Relaxed structures: amorphous Si57Sc29Mg14 oxide

A learned potential made each cell by melting and quenching, and set its density. DFT then relaxed only the atoms.

A cell of the glass (Mg4O50Sc8Si17), relaxed in r2SCAN:
79
Lattice="10.1691 0 0 0 10.1691 0 0 0 10.1691" pbc="T T T"
O 8.462 7.928 0.057
O 0.242 6.338 0.154
Sc 4.213 3.201 0.254
O 4.98 7.742 0.492
Si 1.9 0.561 0.69
O 7.561 0.079 0.882
O 2.275 9.16 0.969
O 3.205 1.453 1.078
Si 9.465 7.207 1.119
Si 7.365 1.662 1.203
Sc 0.857 4.738 1.241
O 5.802 2.004 1.424
O 3.022 4.548 1.465
O 0.563 0.913 1.557
O 0.005 8.369 1.988
Si 5.359 7.606 2.06
O 1.917 6.711 2.18
O 6.766 6.845 2.23
Si 1.619 8.348 2.225
O 9.045 6.064 2.267
Mg 4.626 0.685 2.404
O 8.365 1.904 2.476
O 0.491 3.285 2.611
Si 9.975 1.785 2.679
Si 3.064 5.656 2.697
O 4.392 6.534 2.848
O 5.434 9.047 2.753
Si 7.828 6.407 3.365
O 2.175 9.036 3.531
O 2.515 4.952 4.043
O 0.187 1.238 4.167
O 8.132 7.812 4.232
O 5.212 0.89 4.33
Sc 1.39 3.125 4.522
O 7.379 5.401 4.519
O 2.722 1.56 4.689
Sc 6.526 9.421 4.664
O 0.083 6.3 5
Sc 1.609 9.842 5.23
O 9.751 3.419 5.313
Si 4.126 1.267 5.442
Si 9.332 7.587 5.437
O 10.092 8.958 5.441
O 7.644 0.419 5.61
O 5.417 7.97 5.775
Mg 5.906 5.9 5.927
Sc 9.163 1.543 6.001
Sc 1.912 5.885 5.971
O 2.69 7.748 6.023
Sc 8.934 4.905 6.323
O 3.741 10.039 6.265
O 2.163 3.659 6.355
O 4.53 2.457 6.471
O 4.146 5.181 6.638
Si 4.049 8.426 6.557
O 8.651 7.047 6.809
O 0.645 0.773 6.946
Si 3.653 3.705 7.072
O 6.942 4.68 7.091
O 0.592 5.37 7.446
O 9.21 2.988 7.762
Mg 1.119 3.478 8.062
O 4.238 8.247 8.159
O 0.842 8.527 8.255
Si 0.477 10.049 8.319
Mg 9.999 6.919 8.413
O 3.182 3.411 8.631
O 6.194 6.568 8.646
Si 6.667 5.023 8.651
O 9.052 0 8.827
O 6.558 9.13 8.952
Si 5.484 7.921 9.126
O 1.447 0.764 9.323
Si 8.915 3.438 9.287
O 8.191 4.913 9.298
O 5.648 4.136 9.511
Si 7.95 9.41 9.731
O 0.249 3.593 9.922
O 7.972 2.455 10.111

A cell of the glass (Mg4O50Sc8Si17), relaxed in r2SCAN:
79
Lattice="10.1691 0 0 0 10.1691 0 0 0 10.1691" pbc="T T T"
O 5.322 3.835 0.188
Si 5.582 5.435 0.31
O 0.487 9.152 0.536
O 0.354 4.645 0.598
Si 1.492 5.785 0.789
Sc 3.546 3.084 1.147
O 8.597 3.06 1.086
O 5.757 10.016 1.131
O 2.772 4.908 1.219
O 3.291 9.01 1.2
Sc 1.751 0.561 1.308
Si 10.049 3.484 1.651
O 5.308 5.992 1.8
Si 0.13 8.271 1.847
O 0.928 2.276 1.854
O 0.893 6.803 2.019
Si 4.396 9.862 2.032
O 3.596 1.142 2.097
O 8.711 8.201 2.224
O 4.378 3.674 2.88
O 0.851 9.258 2.979
O 8.071 5.883 3.115
O 10.045 4.269 3.178
Si 4.694 5.246 3.152
O 4.762 9.259 3.513
Si 8.274 7.428 3.606
O 3.488 6.152 3.74
O 7.827 3.127 3.804
Si 8.588 4.561 3.901
Mg 1.505 5.869 4.189
O 5.733 5.054 4.408
O 9.654 7.636 4.511
O 8.153 0.429 4.605
O 7.009 7.793 4.559
Si 0.713 8.755 4.557
Mg 4.867 3.106 4.745
Si 7.742 1.962 4.942
O 1.949 7.78 4.92
Sc 3.903 7.844 4.901
Sc 6.29 9.797 5.095
O 6.14 1.737 5.21
O 8.517 5.013 5.461
O 0.644 10.005 5.503
O 3.276 3.387 5.638
O 1.117 4.927 5.914
Sc 6.682 5.899 5.943
O 8.705 2.311 6.227
O 4.438 9.43 6.168
O 4.751 6.79 6.525
Si 2.309 4.092 6.636
Sc 9.388 0.374 6.665
Mg 9.66 3.994 6.786
O 7.204 9.524 6.877
O 5.862 4.716 7.393
O 3.103 1.067 7.526
O 1.394 3.072 7.609
O 9.384 8.701 7.629
Si 3.768 9.77 7.606
O 3.13 5.01 7.734
Si 4.595 5.658 7.699
O 7.52 6.877 7.788
Si 7.812 8.507 7.959
O 2.667 8.694 8.152
O 0.516 0.714 8.271
Si 1.822 1.653 8.353
O 8.619 4.445 8.426
Sc 0.721 8.276 8.879
O 4.86 9.655 8.861
Si 8.309 5.934 8.984
O 4.777 6.304 9.293
O 6.748 1.417 9.361
O 7.299 8.962 9.429
O 9.466 6.88 9.481
Si 6.191 10.136 9.729
Sc 7.373 3.227 9.754
O 1.901 6.812 9.795
Mg 3.558 7.904 9.78
O 2.381 1.806 9.889
O 7.172 5.559 10.128

A cell of the glass (Mg4O51Sc10Si16), relaxed in r2SCAN:
81
Lattice="10.2308 0 0 0 10.2308 0 0 0 10.2308" pbc="T T T"
O 0.757 2.063 0.239
O 1.597 8.289 0.447
O 0.941 4.998 0.533
O 9.127 10.215 0.584
Si 9.517 1.576 0.689
Sc 5.171 5.037 0.693
Si 9.614 5.403 0.651
O 5.765 9.106 1.144
O 3.922 6.821 1.191
O 6.371 1.401 1.255
O 9.627 6.923 1.269
Sc 2.444 1.674 1.497
Sc 1.938 6.532 1.606
O 6.334 6.667 1.786
Sc 0.065 8.926 1.771
O 8.787 4.617 1.898
Si 5.089 7.712 1.913
Si 5.621 0.257 2.144
O 4.027 0.585 2.302
O 9.269 1.999 2.286
O 1.269 0.266 2.371
O 5.03 4.133 2.429
Mg 8.107 6.744 2.52
O 1.894 2.873 3.03
Si 8.723 3.388 2.982
O 1.418 8.033 3.152
O 4.421 8.295 3.245
O 1.241 5.534 3.302
O 8.908 8.522 3.261
O 6.447 0.006 3.479
Sc 2.823 9.526 3.493
O 7.261 3.235 3.592
Mg 0.484 1.31 3.937
Si 5.723 3.832 3.858
Si 1.228 4.058 3.875
O 9.903 3.534 4.131
O 8.548 6.094 4.318
Sc 0.091 7.224 4.554
O 6.05 5.233 4.667
Sc 7.762 9.389 4.656
O 4.824 2.869 4.785
O 2.31 0.688 4.874
O 9.091 0.834 5.041
Si 7.253 6.109 5.288
O 1.918 3.919 5.391
O 6.733 7.646 5.585
Sc 3.256 2.17 5.751
O 1.083 6.354 5.974
O 9.352 8.425 6.023
O 7.002 0.534 6.464
Si 8.571 1.216 6.531
Si 1.727 5.064 6.623
O 7.672 5.66 6.809
O 8.519 2.723 6.988
O 3.253 5.224 7.169
O 4.487 1.109 7.457
O 9.348 0.288 7.632
O 2.298 2.219 7.641
Si 9.467 8.882 7.576
Si 5.915 0.342 7.681
Sc 6.626 7.331 7.688
Sc 8.931 4.438 7.81
O 0.75 4.486 7.789
O 5.698 9.052 8.065
O 0.617 8.423 8.236
Si 3.166 1.217 8.548
O 8.226 8.324 8.516
Si 3.736 5.915 8.58
O 2.919 7.31 8.641
O 5.32 6.215 8.723
O 2.663 9.937 8.819
O 6.609 0.979 9.03
Si 1.961 8.505 9.11
Mg 1.776 3.599 9.353
O 8.741 5.263 9.563
O 3.387 4.847 9.751
O 6.068 3.587 9.888
O 3.406 1.941 9.963
Mg 7.396 9.497 9.952
Si 6.773 2.216 10.141
O 8.396 2.424 10.102

A cell of the glass (Mg4O50Sc8Si17), relaxed in r2SCAN:
79
Lattice="10.1691 0 0 0 10.1691 0 0 0 10.1691" pbc="T T T"
Mg 1.821 1.166 0.021
O 2.36 5.24 0.172
O 0.307 7.883 0.163
Si 3.45 8.776 0.19
O 5.637 1.99 0.449
O 5.413 5.915 0.537
O 6.858 8.072 0.474
O 8.008 3.135 0.552
Si 9.498 3.747 0.742
O 4.267 9.97 0.969
O 0.402 2.652 1.174
O 8.788 9.428 1.163
O 3.018 7.645 1.266
Si 4.447 1.345 1.367
Si 0.157 8.996 1.386
O 2.994 1.996 1.545
Mg 1.022 6.423 1.463
O 1.071 0.12 1.552
Sc 3.778 5.774 1.596
O 9.492 5.066 1.728
Sc 7.457 8.567 2.464
O 0.369 8.007 2.671
Sc 1.302 1.786 2.8
O 5.131 1.555 2.881
O 2.133 5.707 2.869
O 7.835 6.773 2.878
Si 8.491 5.34 3.113
O 7.495 4.124 3.244
O 4.232 4.431 3.242
Mg 5.836 3.384 3.468
O 5.903 9.252 3.469
Si 2.757 4.681 3.947
O 1.808 3.35 4.036
Si 5.553 0.484 4.081
O 9.553 1.98 4.114
O 8.763 9.656 4.218
O 1.798 0.245 4.304
O 9.52 5.368 4.373
Sc 0.443 8.852 4.43
O 6.868 1.343 4.617
Si 8.48 0.984 4.795
Mg 0.039 3.635 4.898
O 4.345 0.515 5.159
O 2.87 5.381 5.389
Si 2.788 0.33 5.608
O 0.698 7.597 5.906
O 7.648 7.12 5.994
Sc 3.054 7.143 6.207
Sc 9.385 6.292 6.29
O 8.698 1.063 6.42
O 2.303 1.661 6.442
O 4.958 7.414 6.357
O 2.546 9.177 6.488
O 6.136 5.073 6.608
O 9.86 4.212 6.762
Si 6.327 6.72 6.773
O 4.433 3.028 6.937
Si 3.066 2.467 7.608
Si 5.352 4.156 7.66
Si 8.982 0.969 7.996
O 1.971 3.868 8.01
O 2.219 6.593 8.019
Si 0.261 3.639 8.122
O 9.545 7.055 8.155
Sc 0.999 8.303 8.159
O 0.035 2.038 8.345
O 6.662 6.95 8.417
O 9.536 9.686 8.393
O 4.249 5.046 8.45
O 6.43 3.532 8.659
Si 2.7 5.272 8.794
O 7.663 1.276 8.897
O 3.182 1.825 9.008
O 9.937 4.383 9.447
O 4.523 8.069 9.351
Sc 8.545 8.155 9.458
O 2.258 9.397 9.452
Si 6.914 2.458 9.754
Si 5.794 7.18 9.812

A cell of the glass (Mg4O50Sc8Si17), relaxed in r2SCAN:
79
Lattice="10.1691 0 0 0 10.1691 0 0 0 10.1691" pbc="T T T"
O 0.322 9.867 0.029
O 1.927 3.95 0.065
O 4.534 4.39 0.142
O 7.734 1.152 0.213
Si 7.218 7.922 0.351
Si 9.72 6.313 0.549
Si 1.799 9.666 0.742
Mg 4.585 6.38 0.788
Si 5.18 3.059 0.95
O 8.272 6.844 0.987
O 0.041 2.738 1.143
O 2.263 0.836 1.427
O 6.642 3.403 1.533
O 6.362 8.582 1.509
Sc 8.378 2.053 1.84
O 0.485 6.128 1.825
O 1.587 8.524 1.888
O 4.082 2.761 2.043
Sc 2.137 2.651 2.064
O 3.111 6.374 2.057
Si 1.722 7.016 2.442
O 5.552 6.046 2.455
O 9.109 0.665 3.118
Sc 6.798 4.856 3.429
Sc 5.967 7.797 3.417
O 8.208 3.277 3.607
O 2.486 4.087 3.715
Mg 3.961 5.436 3.718
O 0.96 2.174 3.872
O 1.557 6.928 4.05
O 7.342 6.682 4.196
Si 10.045 0.994 4.356
O 5.389 4.37 4.73
Si 1.467 3.504 4.786
O 4.305 7.119 4.78
Si 8.061 2.748 5.127
O 0.501 4.763 5.24
O 5.631 9.172 5.178
O 0.479 9.856 5.155
O 6.73 1.896 5.437
Si 0.959 6.334 5.417
O 9.32 1.826 5.563
O 9.841 7.327 5.72
Mg 7.839 7.11 5.992
Si 4.759 8.073 5.986
O 1.973 2.739 6.087
O 7.898 4.064 6.075
Si 9.8 8.928 6.18
Mg 6.695 0.177 6.328
O 8.235 9.14 6.25
Sc 5.708 3.435 6.446
O 1.89 6.527 6.699
O 4.374 1.897 6.948
O 5.924 7.299 6.917
O 3.751 8.697 7.15
Si 2.903 2.465 7.353
O 0.257 8.96 7.723
O 3.187 3.963 7.949
O 8.029 6.228 7.855
Sc 8.404 4.113 8.011
O 5.869 4.851 7.961
Si 6.427 6.318 8.122
O 7.154 2.574 8.202
Sc 2.311 7.647 8.234
O 6.109 0.177 8.294
O 2.419 1.385 8.419
Sc 4.033 0.251 8.503
O 10.079 3.076 8.484
Si 6.677 1.411 9.219
Si 9.767 8.819 9.24
O 3.178 6.232 9.342
Si 3.199 4.622 9.399
O 8.173 8.744 9.454
O 6.118 7.028 9.604
O 0.251 7.33 9.616
O 2.824 9.129 9.719
Si 0.331 3.528 9.942
O 5.226 1.865 9.95
O 9.519 4.887 9.99

A cell of the glass (Mg5O49Sc8Si16), relaxed in r2SCAN:
78
Lattice="10.1004 0 0 0 10.1004 0 0 0 10.1004" pbc="T T T"
O 5.527 8.671 0.044
O 1.165 9.352 0.001
O 0.603 6.526 0.208
Si 9.047 6.479 0.248
O 3.073 4.709 0.29
Mg 0.295 0.898 0.679
O 6.935 3.521 0.749
Si 2.36 3.354 0.892
O 8.366 1.047 0.969
O 3.212 7.488 1.02
Si 4.819 7.748 1.207
Mg 4.899 4.399 1.362
O 5.568 6.301 1.389
Sc 6.881 9.677 1.462
Sc 1.367 8.099 1.637
Si 7.599 2.297 1.711
O 3.617 2.783 1.74
O 0.977 3.652 1.674
O 8.553 6.135 1.742
O 6.304 1.423 2.278
O 0.969 10.001 2.337
O 5.283 8.574 2.556
O 8.625 2.895 2.794
Sc 9.775 4.795 2.795
O 7.893 8.723 2.937
Sc 6.738 6.636 3.123
O 0.795 6.661 3.126
O 5.338 4.108 3.339
Sc 4.627 2.065 3.423
O 3.367 0.481 3.552
Si 1.784 0.192 3.737
O 7.855 5.22 4.015
O 4.872 6.521 4.242
O 2.05 8.626 4.176
Mg 4.164 8.654 4.399
Mg 9.23 1.846 4.452
Si 8.262 8.897 4.529
O 0.928 1.171 4.623
Si 4.636 4.936 4.56
Si 0.958 7.419 4.579
O 3.139 4.342 4.656
O 10.04 4.395 4.873
O 9.668 8.194 4.888
O 7.126 7.76 5.096
O 8.16 0.262 5.15
O 5.143 1.757 5.308
Si 8.439 4.492 5.351
O 8.139 2.959 5.73
O 1.485 6.551 5.788
Sc 1.732 4.588 5.959
O 5.338 4.633 6.043
O 4.26 9.477 6.234
O 8.057 5.603 6.52
Si 4.739 0.903 6.597
Si 7.245 7.001 6.562
Sc 7.759 1.399 7.19
O 5.76 6.854 7.286
O 1.521 3.209 7.381
Si 5.048 5.326 7.473
O 7.924 8.114 7.453
O 6.01 0.524 7.587
O 3.766 1.783 7.625
O 3.487 5.521 7.773
O 1.613 0.496 7.867
O 0.369 8.258 7.954
Si 2.227 1.987 8.12
Mg 4.93 8.745 8.083
O 8.844 0.223 8.445
O 7.866 2.893 8.467
O 2.963 8.235 8.513
Si 8.997 8.748 8.463
Si 1.619 9.137 8.552
O 5.852 4.652 8.738
Si 7.305 4.097 9.296
O 8.356 5.356 9.391
Sc 2.493 6.317 9.363
O 1.963 2.222 9.79
O 8.611 8.03 9.929
